Relaxed crystal structures

CoCu3Ga6 (P3m1), relaxed in r2SCAN:
{"group": "P3m1", "cell": {"a": 4.106, "c": 9.827}, "sites": [["Co", "1a", 0, 0, 0], ["Cu", "1a", 0, 0, 0.4945], ["Cu", "1b", "1/3", "2/3", 0.1391], ["Cu", "1b", "1/3", "2/3", 0.6386], ["Ga", "1a", 0, 0, 0.243], ["Ga", "1a", 0, 0, 0.7567], ["Ga", "1b", "1/3", "2/3", 0.3836], ["Ga", "1b", "1/3", "2/3", 0.89], ["Ga", "1c", "2/3", "1/3", 0.0379], ["Ga", "1c", "2/3", "1/3", 0.5692]]}

LiCoGa5 (P4/mmm), relaxed in r2SCAN:
{"group": "P4/mmm", "cell": {"a": 4.097, "c": 6.302}, "sites": [["Li", "1a", 0, 0, 0], ["Co", "1b", 0, 0, 0.5], ["Ga", "1c", 0.5, 0.5, 0], ["Ga", "4i", 0, 0.5, 0.2931]]}

CoPd2Pt2 (I4/mmm), relaxed in r2SCAN:
{"group": "I4/mmm", "cell": {"a": 2.717, "c": 19.456}, "sites": [["Co", "2a", 0, 0, 0], ["Pd", "4e", 0, 0, 0.1977], ["Pt", "4e", 0, 0, 0.4081]]}

LiCo2Ga (I4/mmm), relaxed in r2SCAN:
{"group": "I4/mmm", "cell": {"a": 3.677, "c": 6.911}, "sites": [["Li", "2a", 0, 0, 0], ["Co", "4d", 0, 0.5, 0.25], ["Ga", "2b", 0, 0, 0.5]]}

LiCo2Ga (Fm-3m), no spin, relaxed in r2SCAN:
{"group": "Fm-3m", "cell": {"a": 5.589}, "sites": [["Li", "4a", 0, 0, 0], ["Co", "8c", 0.25, 0.25, 0.25], ["Ga", "4b", 0.5, 0.5, 0.5]]}

LiCoGa5 (P4/mbm), relaxed in r2SCAN:
{"group": "P4/mbm", "cell": {"a": 6.48, "c": 9.807}, "sites": [["Li", "4g", 0.1364, 0.6364, 0], ["Co", "4e", 0, 0, 0.2551], ["Ga", "2a", 0, 0, 0], ["Ga", "2b", 0, 0, 0.5], ["Ga", "8k", 0.3513, 0.8513, 0.1818], ["Ga", "8k", 0.1546, 0.6546, 0.3683]]}
